Relaxed structures from a DFT study of B on C's site at the Si core of the basal 30° Shockley partial in SiC (P63mc)

They can include metastable forms and reference structures, such as a clean host or a free molecule. Learned potentials proposed many of the starting structures, and made any amorphous part.

The defect in the dipole's cell (BC447Si448, net moment 1 μB), relaxed in r2SCAN:
896
Lattice="19.1785 -20.1684 -0.681 18.2296 20.1684 0.7312 0 0 12.3107" pbc="T T T"
C 20.71 -0.309 0.019
Si 11.869 0.264 0.049
Si 17.146 0.311 0.037
Si 20.822 -2.198 0.141
C 15.396 -0.33 0.091
C 17.27 -17.957 0.185
Si 20.834 -17.333 0.191
C 20.887 -15.443 0.245
C 20.899 -5.354 0.247
Si 19.108 -4.728 0.233
C 19.055 -2.833 0.164
C 24.432 -2.825 0.201
Si 15.493 -2.219 0.196
Si 26.24 -2.195 0.246
C 15.553 -15.434 0.279
Si 19.113 -14.809 0.255
C 19.141 -12.914 0.287
C 24.501 -12.929 0.313
Si 15.586 -12.287 0.321
Si 20.925 -12.291 0.29
C 15.593 -10.403 0.323
C 20.932 -10.4 0.303
Si 17.37 -9.771 0.301
Si 22.714 -9.765 0.324
C 17.363 -7.879 0.286
C 22.707 -7.865 0.32
Si 15.584 -7.26 0.299
Si 20.92 -7.244 0.286
C 15.563 -5.375 0.274
Si 13.783 -4.755 0.313
Si 24.47 -4.709 0.285
C 13.743 -2.862 0.278
Si 10.25 -2.318 0.337
C 13.806 -12.902 0.36
C 10.258 -10.388 0.425
C 26.288 -10.408 0.385
Si 12.037 -9.772 0.374
C 12.034 -7.891 0.356
Si 10.254 -7.284 0.417
Si 26.286 -7.219 0.395
C 10.25 -5.412 0.421
C 26.283 -5.311 0.364
Si 28.071 -9.774 0.451
C 28.069 -7.863 0.477
Si 8.479 -4.784 0.495
Si 29.894 -4.707 0.541
C 8.486 -2.906 0.534
C 31.674 -5.353 0.594
C 29.937 -2.806 0.597
Si 4.998 -2.221 0.648
Si 8.667 0.247 0.591
C 3.219 -2.844 0.663
Si 31.751 -2.195 0.683
C 5.073 -0.327 0.746
C 31.879 -0.299 0.827
Si 3.324 0.312 0.774
Si 35.421 0.321 0.831
Si 30.146 0.352 0.886
C 3.424 2.202 0.87
Si 7.05 2.786 0.936
C 8.847 2.114 0.989
C 30.21 2.246 1.013
Si 33.741 2.846 0.953
C 7.09 4.683 0.995
Si 5.303 5.336 0.962
Si 7.112 7.857 1.04
Si 28.491 2.974 1.131
Si 10.698 5.295 1.122
Si 32.019 5.377 1.062
C 10.691 7.209 1.124
C 28.491 4.828 1.16
Si 26.709 5.425 1.241
C 26.709 7.301 1.232
Si 12.473 7.85 1.206
Si 28.488 7.908 1.17
C 12.466 9.75 1.216
Si 24.926 10.402 1.227
C 24.929 12.283 1.222
Si 12.473 12.919 1.247
C 24.977 2.282 1.335
C 12.498 4.682 1.26
C 23.176 4.765 1.326
Si 16.077 5.349 1.33
Si 21.4 5.379 1.346
C 16.052 7.246 1.285
C 21.382 7.27 1.311
Si 17.828 7.877 1.305
Si 23.153 7.9 1.285
C 17.818 9.766 1.292
C 23.149 9.779 1.266
Si 14.249 10.388 1.261
Si 19.596 10.401 1.292
C 14.254 12.289 1.28
C 19.603 12.294 1.298
Si 17.827 12.915 1.307
Si 23.158 12.91 1.269
C 17.852 14.805 1.337
C 23.174 14.793 1.299
Si 16.081 15.437 1.335
Si 21.41 15.432 1.335
C 14.341 2.189 1.425
C 19.705 2.217 1.434
Si 12.525 2.785 1.355
Si 17.918 2.837 1.431
Si 23.212 2.879 1.382
C 17.865 4.727 1.361
C 16.131 17.333 1.395
Si 17.922 17.963 1.413
Si 19.807 0.321 1.543
Si 25.036 0.377 1.49
C 18.002 19.859 1.49
C 18.059 -0.321 1.58
C 23.316 -0.298 1.558
Si 14.453 0.298 1.604
C 19.93 -17.96 1.715
Si 18.167 -17.329 1.732
C 16.395 -2.846 1.735
C 21.73 -2.824 1.705
Si 18.152 -2.21 1.691
Si 23.504 -2.184 1.697
C 12.664 -0.352 1.696
C 18.215 -15.44 1.788
Si 16.447 -14.804 1.818
Si 21.792 -14.816 1.794
C 21.818 -12.918 1.826
Si 18.252 -12.289 1.831
Si 23.606 -12.296 1.85
C 18.26 -10.402 1.839
Si 20.039 -9.768 1.838
C 14.695 -7.88 1.847
C 20.031 -7.872 1.827
Si 18.249 -7.252 1.818
C 18.227 -5.365 1.783
C 23.581 -5.344 1.828
Si 16.443 -4.739 1.795
Si 21.783 -4.719 1.781
Si 12.829 -2.234 1.809
C 16.471 -12.912 1.85
Si 12.925 -12.273 1.91
C 12.928 -10.396 1.904
C 23.61 -10.4 1.87
Si 14.703 -9.77 1.865
Si 25.394 -9.765 1.915
C 25.388 -7.855 1.923
Si 12.914 -7.265 1.883
Si 23.598 -7.236 1.866
C 12.895 -5.378 1.868
Si 11.114 -4.757 1.944
Si 27.193 -4.68 1.919
C 27.213 -2.769 1.853
Si 9.364 -9.772 1.973
C 9.362 -7.896 1.961
Si 7.589 -7.274 2.021
Si 28.968 -7.234 2.034
C 7.598 -5.399 2.044
C 11.068 -2.831 1.951
C 28.98 -5.331 2.051
Si 5.838 -4.749 2.104
Si 7.665 -2.259 2.116
Si 29.037 -2.18 2.134
Si 32.581 -4.725 2.156
C 5.876 -2.856 2.161
C 32.631 -2.826 2.221
Si 2.347 -2.208 2.212
C 7.826 -0.367 2.194
Si 34.43 -2.202 2.26
C 2.419 -0.314 2.29
Si 0.666 0.318 2.311
Si 6.025 0.287 2.275
C 29.225 -0.292 2.403
C 34.518 -0.307 2.358
Si 32.761 0.329 2.39
Si 27.583 0.538 2.376
C 6.125 2.174 2.443
Si 4.343 2.819 2.427
C 32.846 2.219 2.487
C 4.394 4.712 2.485
Si 9.781 2.726 2.62
Si 31.096 2.865 2.555
C 9.791 4.644 2.626
C 31.126 4.752 2.607
Si 8.001 5.307 2.558
C 8.008 7.219 2.585
C 27.603 2.355 2.679
Si 29.371 5.421 2.689
C 29.377 7.297 2.7
Si 9.793 7.846 2.653
C 9.788 9.751 2.68
Si 11.571 10.388 2.745
Si 25.834 2.932 2.83
C 25.827 4.801 2.802
Si 13.396 5.328 2.801
Si 24.051 5.403 2.848
C 13.376 7.229 2.761
C 24.043 7.287 2.822
Si 15.154 7.865 2.812
Si 20.492 7.887 2.848
Si 25.817 7.907 2.777
C 15.144 9.758 2.807
C 20.485 9.773 2.83
C 25.815 9.78 2.758
Si 16.925 10.394 2.829
Si 22.261 10.405 2.809
C 11.572 12.295 2.771
C 16.932 12.291 2.841
C 22.267 12.293 2.81
Si 15.153 12.914 2.829
Si 20.495 12.916 2.838
C 11.607 2.135 2.897
C 22.349 2.233 2.94
C 15.191 4.713 2.87
C 20.525 4.739 2.897
Si 18.744 5.362 2.893
C 18.72 7.257 2.852
C 15.178 14.807 2.859
C 20.516 14.802 2.868
Si 18.749 15.436 2.885
C 18.794 17.33 2.941
C 26.046 -0.251 3.042
C 17.038 2.206 2.98
Si 15.24 2.823 2.953
Si 20.572 2.85 2.96
C 15.404 -0.334 3.135
C 20.689 -0.312 3.108
Si 17.15 0.31 3.094
Si 22.431 0.336 3.066
C 19.049 -2.835 3.245
Si 20.814 -2.199 3.221
C 17.269 -17.957 3.261
Si 20.836 -17.333 3.266
C 20.888 -15.443 3.322
Si 19.114 -14.809 3.332
C 15.564 -5.375 3.348
C 20.896 -5.355 3.327
Si 19.105 -4.729 3.312
C 13.743 -2.867 3.334
C 24.447 -2.792 3.274
Si 15.493 -2.222 3.261
Si 26.234 -2.132 3.299
Si 11.793 0.255 3.297
C 15.553 -15.434 3.355
C 13.807 -12.902 3.437
C 19.141 -12.914 3.365
C 24.499 -12.926 3.391
Si 15.586 -12.287 3.397
Si 20.926 -12.291 3.367
C 15.593 -10.403 3.398
C 20.932 -10.4 3.38
Si 12.037 -9.772 3.45
Si 17.37 -9.771 3.378
Si 22.714 -9.766 3.403
C 12.034 -7.891 3.433
C 17.363 -7.879 3.362
C 22.705 -7.867 3.4
Si 15.584 -7.26 3.377
Si 20.919 -7.245 3.365
C 26.28 -5.314 3.446
Si 13.784 -4.757 3.385
Si 24.478 -4.696 3.362
C 10.257 -10.386 3.503
C 26.288 -10.408 3.463
Si 28.071 -9.773 3.529
Si 10.253 -7.285 3.485
Si 26.284 -7.221 3.474
C 10.248 -5.415 3.492
C 28.068 -7.861 3.555
Si 8.477 -4.79 3.584
Si 29.892 -4.704 3.623
C 8.475 -2.917 3.645
Si 10.23 -2.316 3.598
C 31.672 -5.352 3.672
C 3.22 -2.844 3.734
C 29.932 -2.801 3.685
Si 4.999 -2.221 3.717
Si 31.743 -2.19 3.765
C 5.082 -0.327 3.79
Si 3.329 0.312 3.831
Si 8.594 0.261 3.84
C 31.841 -0.293 3.911
Si 35.421 0.321 3.907
C 3.427 2.201 3.945
Si 30.082 0.357 3.981
Si 7.036 2.801 4.021
Si 33.74 2.847 4.029
Si 5.3 5.341 4.041
C 8.812 2.137 4.085
C 30.197 2.242 4.092
C 7.082 4.693 4.074
Si 32.02 5.377 4.139
Si 7.111 7.857 4.118
C 10.219 -0.506 4.16
Si 28.467 2.925 4.215
C 28.482 4.8 4.235
Si 10.7 5.295 4.197
C 10.691 7.209 4.2
Si 28.487 7.91 4.247
C 12.503 4.687 4.331
Si 26.71 5.422 4.319
C 26.71 7.3 4.31
Si 12.473 7.85 4.284
C 12.466 9.751 4.294
C 23.149 9.78 4.343
Si 14.249 10.388 4.339
Si 24.926 10.403 4.304
C 24.929 12.284 4.299
Si 12.472 12.92 4.324
Si 23.158 12.911 4.344
C 24.993 2.265 4.397
Si 12.538 2.795 4.427
C 17.863 4.726 4.44
C 23.181 4.758 4.403
Si 16.076 5.348 4.408
Si 21.403 5.376 4.423
C 16.052 7.245 4.363
C 21.383 7.268 4.388
Si 17.827 7.876 4.383
Si 23.153 7.9 4.363
C 17.818 9.766 4.37
Si 19.596 10.4 4.37
C 14.253 12.29 4.358
C 19.603 12.294 4.377
Si 17.827 12.915 4.385
C 17.852 14.805 4.415
C 23.174 14.794 4.372
Si 16.081 15.437 4.413
Si 21.41 15.432 4.41
Si 25.106 0.372 4.527
C 14.358 2.191 4.498
C 19.701 2.217 4.515
Si 17.914 2.836 4.511
Si 23.219 2.869 4.454
C 16.132 17.333 4.471
Si 17.922 17.963 4.49
C 23.358 -0.288 4.604
Si 19.792 0.32 4.626
C 18.001 19.859 4.569
C 18.038 -0.32 4.663
Si 14.538 0.297 4.666
C 19.933 -17.961 4.792
Si 18.168 -17.329 4.809
C 16.383 -2.843 4.815
C 21.733 -2.821 4.779
Si 18.143 -2.209 4.77
Si 23.505 -2.175 4.773
C 12.848 -0.367 4.753
C 18.216 -15.44 4.865
Si 16.447 -14.804 4.895
Si 21.789 -14.812 4.872
C 16.471 -12.911 4.928
C 21.817 -12.915 4.904
Si 18.252 -12.289 4.909
Si 23.606 -12.296 4.928
C 18.259 -10.402 4.917
C 23.61 -10.4 4.948
Si 14.708 -9.776 4.943
Si 20.039 -9.768 4.916
C 14.706 -7.893 4.925
C 20.03 -7.872 4.905
Si 18.247 -7.252 4.896
Si 23.598 -7.233 4.941
C 12.928 -5.417 4.945
C 18.223 -5.364 4.862
C 23.582 -5.338 4.901
Si 16.437 -4.737 4.874
Si 21.784 -4.717 4.858
C 27.195 -2.737 4.912
Si 12.875 -2.261 4.883
Si 12.925 -12.272 4.986
C 12.929 -10.395 4.981
Si 25.394 -9.764 4.994
C 9.365 -7.888 5.039
C 25.387 -7.854 5.002
Si 12.931 -7.285 4.96
Si 11.155 -4.836 5.018
Si 27.186 -4.664 4.989
C 11.168 -3.007 5.021
Si 9.366 -9.767 5.051
Si 7.588 -7.276 5.1
Si 28.965 -7.229 5.112
C 7.59 -5.404 5.124
C 28.973 -5.324 5.129
Si 5.829 -4.755 5.182
Si 32.582 -4.724 5.232
C 5.843 -2.869 5.241
Si 7.602 -2.251 5.198
Si 29.017 -2.152 5.218
C 32.634 -2.827 5.294
Si 2.354 -2.209 5.29
Si 34.431 -2.202 5.335
C 7.614 -0.358 5.294
C 2.438 -0.313 5.366
C 34.52 -0.306 5.428
Si 0.675 0.317 5.387
Si 5.929 0.303 5.366
C 29.154 -0.262 5.495
Si 32.765 0.332 5.455
C 6.101 2.188 5.523
Si 4.333 2.831 5.507
C 32.844 2.221 5.56
Si 31.093 2.865 5.627
C 4.388 4.719 5.563
Si 8.003 5.308 5.636
Si 9.8 2.739 5.687
C 9.797 4.651 5.702
C 31.126 4.753 5.681
C 8.009 7.219 5.662
Si 9.793 7.846 5.731
C 27.587 2.373 5.768
Si 29.371 5.421 5.755
C 13.374 7.227 5.84
C 29.377 7.297 5.772
C 9.788 9.752 5.758
C 25.816 9.783 5.835
Si 11.57 10.39 5.823
C 11.57 12.298 5.849
C 10.244 -0.515 5.9
Si 25.833 2.933 5.902
C 25.822 4.803 5.878
Si 13.393 5.324 5.882
Si 24.05 5.404 5.925
C 18.721 7.256 5.929
C 24.042 7.288 5.899
Si 15.154 7.864 5.889
Si 20.494 7.886 5.925
Si 25.818 7.909 5.853
C 15.144 9.758 5.884
C 20.486 9.773 5.908
Si 16.925 10.394 5.906
Si 22.262 10.405 5.887
C 16.932 12.291 5.919
C 22.268 12.294 5.888
Si 15.153 12.914 5.907
Si 20.496 12.917 5.915
C 15.178 14.807 5.936
C 20.518 14.804 5.945
C 11.638 2.153 5.957
C 22.358 2.232 6.015
Si 15.236 2.822 6.034
Si 20.577 2.848 6.036
C 15.19 4.712 5.951
C 20.528 4.738 5.974
Si 18.746 5.362 5.97
Si 18.75 15.437 5.962
C 18.798 17.331 6.018
C 25.945 -0.285 6.065
Si 22.454 0.336 6.128
Si 27.586 0.555 6.134
C 17.035 2.206 6.063
C 15.395 -0.33 6.247
C 20.705 -0.311 6.176
Si 11.869 0.264 6.204
Si 17.145 0.311 6.194
C 17.269 -17.957 6.337
Si 20.834 -17.333 6.346
C 19.052 -2.834 6.32
Si 20.818 -2.199 6.297
C 15.552 -15.433 6.432
C 20.887 -15.443 6.4
Si 19.113 -14.809 6.41
C 19.141 -12.914 6.443
Si 20.926 -12.29 6.445
C 17.363 -7.879 6.441
Si 20.919 -7.244 6.442
C 15.563 -5.375 6.429
C 20.897 -5.354 6.403
Si 19.106 -4.729 6.389
Si 24.473 -4.698 6.441
C 13.743 -2.862 6.433
C 24.432 -2.801 6.352
Si 15.492 -2.219 6.352
Si 26.208 -2.139 6.368
C 13.806 -12.901 6.514
C 24.502 -12.929 6.469
Si 15.586 -12.287 6.476
C 15.593 -10.403 6.478
C 20.932 -10.399 6.458
C 26.288 -10.407 6.541
Si 12.038 -9.772 6.529
Si 17.37 -9.771 6.457
Si 22.714 -9.764 6.48
C 12.034 -7.89 6.511
C 22.706 -7.863 6.476
Si 15.583 -7.26 6.455
C 26.28 -5.303 6.521
Si 13.783 -4.755 6.468
Si 10.25 -2.318 6.493
C 10.258 -10.387 6.58
Si 28.071 -9.771 6.607
C 28.067 -7.859 6.633
Si 10.254 -7.284 6.572
Si 26.284 -7.215 6.551
C 10.25 -5.412 6.577
C 31.673 -5.351 6.749
Si 8.479 -4.784 6.65
Si 29.894 -4.701 6.697
C 8.486 -2.906 6.69
Si 8.667 0.247 6.746
C 3.219 -2.844 6.818
C 29.938 -2.801 6.753
Si 4.998 -2.221 6.803
Si 31.752 -2.192 6.837
C 5.072 -0.327 6.901
Si 3.324 0.312 6.929
C 31.878 -0.297 6.978
Si 30.14 0.346 7.047
Si 35.42 0.321 6.981
C 3.424 2.202 7.025
C 8.847 2.114 7.144
Si 7.05 2.786 7.092
Si 33.74 2.847 7.104
Si 5.303 5.336 7.118
C 30.202 2.245 7.167
C 7.09 4.683 7.15
Si 32.018 5.378 7.215
Si 7.112 7.857 7.196
Si 28.48 2.975 7.286
C 28.491 4.831 7.311
Si 10.698 5.295 7.278
C 10.691 7.209 7.279
Si 28.488 7.909 7.323
C 12.498 4.682 7.415
Si 26.711 5.428 7.393
C 16.053 7.246 7.44
C 26.709 7.303 7.385
Si 12.473 7.851 7.362
Si 23.153 7.9 7.441
C 12.465 9.752 7.371
C 17.818 9.766 7.448
C 23.149 9.779 7.421
Si 14.249 10.389 7.417
Si 19.596 10.4 7.447
Si 24.926 10.402 7.382
C 14.253 12.29 7.436
C 24.929 12.283 7.378
Si 12.472 12.921 7.402
Si 23.158 12.91 7.424
C 24.999 2.257 7.474
Si 12.525 2.785 7.511
Si 23.223 2.867 7.533
C 17.866 4.727 7.517
C 23.182 4.756 7.481
Si 16.078 5.349 7.485
Si 21.404 5.375 7.501
C 21.384 7.267 7.466
Si 17.828 7.877 7.461
C 19.603 12.294 7.454
Si 17.827 12.915 7.462
C 17.852 14.805 7.492
C 23.174 14.793 7.454
Si 16.081 15.438 7.49
Si 21.41 15.432 7.49
C 16.131 17.334 7.548
Si 25.073 0.354 7.603
C 14.341 2.189 7.581
C 19.706 2.217 7.59
Si 17.918 2.837 7.587
Si 17.922 17.964 7.566
C 18.001 19.859 7.643
C 18.06 -0.321 7.737
C 23.343 -0.295 7.695
Si 19.808 0.321 7.7
Si 18.152 -2.21 7.848
Si 14.453 0.298 7.76
C 19.93 -17.96 7.87
Si 18.166 -17.329 7.886
C 18.215 -15.44 7.943
Si 21.792 -14.816 7.949
C 18.226 -5.364 7.94
Si 21.783 -4.718 7.937
C 16.395 -2.846 7.891
C 21.732 -2.822 7.859
Si 23.504 -2.181 7.858
C 12.663 -0.352 7.852
Si 16.446 -14.805 7.972
C 16.471 -12.912 8.005
C 21.818 -12.918 7.982
Si 18.252 -12.29 7.987
Si 23.606 -12.296 8.005
C 18.26 -10.402 7.994
C 23.61 -10.399 8.025
Si 14.704 -9.769 8.021
Si 20.039 -9.768 7.994
C 14.695 -7.879 8.003
C 20.031 -7.872 7.983
Si 12.914 -7.265 8.038
Si 18.249 -7.252 7.974
Si 23.598 -7.232 8.02
C 12.895 -5.378 8.023
C 23.583 -5.336 7.982
Si 16.443 -4.738 7.951
C 27.206 -2.721 7.984
Si 12.829 -2.234 7.965
Si 12.925 -12.271 8.064
C 12.929 -10.395 8.059
Si 9.365 -9.772 8.128
Si 25.394 -9.764 8.07
C 9.363 -7.897 8.116
C 25.387 -7.853 8.078
Si 11.114 -4.757 8.099
Si 27.19 -4.657 8.066
C 11.068 -2.831 8.107
Si 7.589 -7.274 8.176
Si 28.965 -7.227 8.189
C 7.598 -5.399 8.2
C 28.976 -5.321 8.206
Si 5.838 -4.749 8.259
Si 32.582 -4.724 8.311
C 5.876 -2.856 8.317
Si 7.665 -2.259 8.271
Si 29.051 -2.162 8.295
C 7.826 -0.368 8.349
C 32.634 -2.826 8.374
Si 2.347 -2.208 8.367
Si 34.433 -2.202 8.414
C 2.418 -0.314 8.444
Si 6.025 0.287 8.43
C 34.525 -0.306 8.509
Si 0.666 0.319 8.465
Si 32.771 0.33 8.54
Si 27.638 0.554 8.502
C 29.279 -0.291 8.594
C 6.125 2.174 8.598
C 32.848 2.221 8.638
Si 4.343 2.819 8.582
C 4.394 4.712 8.64
Si 31.098 2.867 8.705
Si 8.001 5.307 8.714
C 8.008 7.219 8.74
Si 9.781 2.726 8.775
C 9.791 4.644 8.781
C 31.127 4.755 8.759
Si 29.373 5.427 8.839
Si 9.793 7.847 8.808
C 9.788 9.752 8.835
C 27.622 2.377 8.853
C 13.376 7.229 8.916
C 29.378 7.302 8.853
Si 25.818 7.907 8.932
C 25.816 9.781 8.913
Si 11.57 10.39 8.901
C 11.57 12.298 8.926
Si 25.853 2.932 8.977
C 15.191 4.713 9.025
C 25.83 4.802 8.95
Si 13.396 5.328 8.956
Si 18.746 5.362 9.048
Si 24.054 5.402 9.002
C 18.721 7.256 9.007
C 24.043 7.287 8.977
Si 15.155 7.865 8.967
Si 20.493 7.887 9.003
C 15.144 9.758 8.962
C 20.486 9.773 8.985
Si 16.926 10.394 8.984
Si 22.262 10.405 8.965
C 16.932 12.291 8.996
C 22.267 12.292 8.965
Si 15.153 12.914 8.984
Si 20.495 12.916 8.993
C 15.179 14.807 9.014
C 20.516 14.803 9.023
Si 18.749 15.436 9.04
C 26.059 -0.241 9.138
C 11.607 2.135 9.053
C 17.038 2.206 9.136
C 22.357 2.233 9.093
Si 15.24 2.823 9.109
Si 20.577 2.849 9.114
C 20.527 4.738 9.053
C 18.794 17.33 9.096
Si 22.451 0.337 9.217
C 15.405 -0.334 9.291
C 20.703 -0.31 9.258
Si 17.151 0.311 9.25
C 17.27 -17.957 9.416
Si 20.835 -17.334 9.421
C 19.053 -2.833 9.401
C 24.453 -2.787 9.429
Si 15.493 -2.222 9.417
Si 20.82 -2.198 9.379
C 15.553 -15.434 9.51
C 20.887 -15.443 9.478
Si 19.113 -14.81 9.487
C 19.141 -12.914 9.52
C 24.499 -12.926 9.546
Si 20.925 -12.291 9.522
C 20.932 -10.4 9.535
Si 17.37 -9.771 9.534
C 17.363 -7.879 9.517
Si 15.584 -7.26 9.532
Si 20.919 -7.244 9.521
C 15.564 -5.375 9.504
C 20.897 -5.353 9.482
Si 13.784 -4.757 9.541
Si 19.107 -4.728 9.468
Si 24.481 -4.691 9.519
C 13.744 -2.866 9.49
Si 26.24 -2.115 9.457
Si 11.793 0.255 9.452
C 13.807 -12.901 9.592
Si 15.586 -12.287 9.552
C 15.593 -10.403 9.553
C 26.288 -10.407 9.618
Si 12.038 -9.772 9.605
Si 22.714 -9.766 9.557
C 12.034 -7.891 9.588
C 22.705 -7.866 9.553
Si 10.253 -7.285 9.64
Si 26.285 -7.217 9.626
C 10.248 -5.415 9.647
C 26.283 -5.309 9.593
C 10.257 -10.387 9.659
Si 28.071 -9.772 9.684
C 28.068 -7.86 9.709
Si 8.477 -4.79 9.739
C 31.674 -5.353 9.827
Si 29.895 -4.705 9.779
C 8.474 -2.917 9.801
C 29.942 -2.807 9.84
Si 10.23 -2.316 9.753
C 3.219 -2.844 9.889
Si 4.999 -2.221 9.873
Si 31.753 -2.189 9.92
C 5.082 -0.327 9.945
Si 3.328 0.311 9.986
Si 8.594 0.261 9.995
C 31.879 -0.294 10.068
Si 35.423 0.321 10.062
Si 30.134 0.358 10.128
C 3.427 2.201 10.1
C 8.812 2.137 10.241
C 30.215 2.247 10.248
Si 7.036 2.801 10.177
Si 33.741 2.847 10.183
C 7.082 4.693 10.229
Si 5.3 5.341 10.196
C 10.219 -0.506 10.315
Si 32.02 5.378 10.294
Si 7.111 7.857 10.273
Si 28.491 2.95 10.364
C 28.491 4.817 10.389
Si 10.7 5.295 10.352
C 10.691 7.209 10.355
Si 12.474 7.85 10.439
Si 28.488 7.91 10.403
C 12.466 9.751 10.448
C 24.998 2.292 10.537
C 12.504 4.687 10.486
Si 26.712 5.42 10.473
C 16.052 7.245 10.518
C 21.383 7.269 10.544
C 26.71 7.299 10.464
Si 17.827 7.876 10.538
Si 23.154 7.9 10.518
C 17.818 9.766 10.525
C 23.15 9.779 10.498
Si 14.249 10.388 10.494
Si 19.596 10.4 10.525
Si 24.926 10.403 10.459
C 14.254 12.289 10.513
C 19.603 12.294 10.532
C 24.929 12.284 10.454
Si 12.473 12.92 10.48
Si 17.827 12.915 10.54
Si 23.159 12.911 10.499
C 23.174 14.794 10.527
Si 12.538 2.795 10.582
Si 23.223 2.876 10.607
C 17.864 4.726 10.595
C 23.18 4.763 10.557
Si 16.076 5.348 10.563
Si 21.403 5.378 10.579
C 17.852 14.805 10.57
Si 16.081 15.437 10.568
Si 21.41 15.432 10.565
C 16.132 17.333 10.627
Si 17.922 17.963 10.645
Si 25.133 0.41 10.651
C 14.358 2.191 10.653
C 19.704 2.217 10.668
Si 17.916 2.835 10.665
C 18.003 19.859 10.724
C 18.043 -0.319 10.817
C 23.374 -0.282 10.758
Si 14.538 0.297 10.821
Si 19.799 0.32 10.779
C 19.933 -17.961 10.948
C 21.743 -2.817 10.934
Si 18.146 -2.208 10.925
Si 23.523 -2.171 10.936
C 12.848 -0.367 10.908
Si 18.168 -17.33 10.965
C 18.215 -15.44 11.021
Si 21.789 -14.812 11.028
C 18.223 -5.363 11.017
Si 16.438 -4.737 11.029
Si 21.789 -4.715 11.013
C 16.385 -2.842 10.97
Si 12.875 -2.261 11.038
Si 16.447 -14.805 11.051
C 16.47 -12.912 11.084
C 21.817 -12.915 11.06
Si 12.925 -12.272 11.142
Si 18.252 -12.29 11.064
Si 23.606 -12.296 11.083
C 12.929 -10.395 11.137
C 18.26 -10.402 11.072
C 23.61 -10.4 11.103
Si 14.708 -9.776 11.098
Si 20.039 -9.768 11.072
Si 25.394 -9.764 11.148
C 14.706 -7.893 11.08
C 20.03 -7.872 11.06
Si 12.931 -7.285 11.116
Si 18.247 -7.252 11.051
Si 23.599 -7.235 11.094
C 12.928 -5.418 11.101
C 23.584 -5.343 11.053
Si 27.195 -4.673 11.139
C 27.214 -2.762 11.059
Si 9.366 -9.768 11.207
C 9.365 -7.889 11.195
C 25.389 -7.854 11.155
Si 11.155 -4.836 11.173
C 11.168 -3.007 11.176
Si 7.588 -7.276 11.256
Si 28.968 -7.234 11.267
C 7.59 -5.404 11.28
C 28.979 -5.334 11.284
Si 5.828 -4.755 11.337
Si 32.583 -4.726 11.388
C 5.843 -2.869 11.396
Si 7.602 -2.251 11.353
Si 2.354 -2.209 11.445
Si 29.026 -2.159 11.365
C 7.614 -0.358 11.45
C 32.636 -2.828 11.452
Si 34.434 -2.202 11.492
C 2.437 -0.313 11.521
Si 0.674 0.317 11.543
Si 5.928 0.303 11.522
C 29.216 -0.262 11.629
C 34.529 -0.307 11.589
Si 32.778 0.33 11.615
C 6.1 2.188 11.678
C 32.852 2.221 11.718
Si 4.333 2.831 11.662
C 4.388 4.719 11.718
Si 9.8 2.739 11.842
Si 31.103 2.868 11.782
C 31.128 4.755 11.839
Si 8.003 5.308 11.791
C 8.009 7.219 11.818
C 27.615 2.396 11.917
C 9.797 4.651 11.857
Si 29.374 5.426 11.913
C 29.378 7.3 11.931
Si 9.793 7.846 11.886
C 9.788 9.751 11.912
C 25.825 4.799 12.035
Si 13.394 5.324 12.037
C 13.374 7.227 11.995
Si 15.154 7.864 12.045
Si 25.818 7.908 12.009
C 15.144 9.758 12.039
C 25.816 9.783 11.991
Si 11.571 10.388 11.978
Si 22.262 10.405 12.042
C 11.572 12.294 12.004
C 22.268 12.294 12.043
C 10.244 -0.515 12.055
Si 27.653 0.575 12.128
C 11.638 2.153 12.112
Si 25.835 2.926 12.063
C 15.19 4.712 12.106
C 20.527 4.739 12.129
Si 18.745 5.362 12.125
Si 24.051 5.404 12.081
C 18.721 7.257 12.084
C 24.043 7.288 12.055
Si 20.493 7.888 12.08
C 20.486 9.774 12.063
Si 16.925 10.394 12.062
C 16.932 12.291 12.074
Si 15.153 12.914 12.062
Si 20.496 12.916 12.071
C 15.179 14.806 12.092
C 20.518 14.804 12.101
Si 18.75 15.437 12.118
C 17.035 2.206 12.217
C 22.361 2.236 12.169
Si 15.236 2.822 12.189
Si 20.579 2.849 12.19
C 18.797 17.331 12.174
B 25.997 -0.297 12.282
Si 22.462 0.339 12.285
